Relaxed surfaces of Y3FeNi (C2/m)

Miller indices refer to the conventional cell with roughly a = 13.3 Å, b = 3.7 Å, c = 9.5 Å, beta = 105.7°. A slab's termination, or an adsorbate's site, needn't be the most stable one. Unless it was free, the lattice is the bulk crystal's, which may come from another functional.

A (001) slab (8 Fe, 8 Ni and 24 Y atoms), relaxed in r2SCAN:
40
Lattice="3.7921 0 0 0 13.4977 0 0 0 31.3846" pbc="T T F"
Y 1.896 6.029 7.822
Y 0 12.777 7.822
Y 1.896 2.512 8.11
Y 0 9.261 8.11
Ni 0 4.302 8.983
Ni 1.896 11.051 8.983
Fe 1.896 0.023 9.88
Fe 0 6.772 9.88
Y 0 1.84 11.083
Y 1.896 4.875 11.102
Y 1.896 8.589 11.083
Y 0 11.623 11.102
Fe 0 6.726 12.294
Fe 1.896 13.475 12.294
Ni 1.896 2.244 13.322
Ni 0 8.993 13.322
Y 0 4.1 14.064
Y 1.896 10.849 14.064
Y 0 0.512 14.528
Y 1.896 7.261 14.528
Y 1.896 2.763 16.856
Y 0 9.512 16.856
Y 0 5.923 17.321
Y 1.896 12.672 17.321
Ni 0 1.031 18.063
Ni 1.896 7.78 18.063
Fe 0 3.297 19.091
Fe 1.896 10.046 19.091
Y 1.896 1.435 20.301
Y 1.896 5.149 20.283
Y 0 8.184 20.301
Y 0 11.898 20.283
Fe 0 3.252 21.504
Fe 1.896 10.001 21.504
Ni 0 5.722 22.401
Ni 1.896 12.47 22.401
Y 0 0.763 23.275
Y 1.896 7.512 23.275
Y 1.896 3.995 23.563
Y 0 10.744 23.563
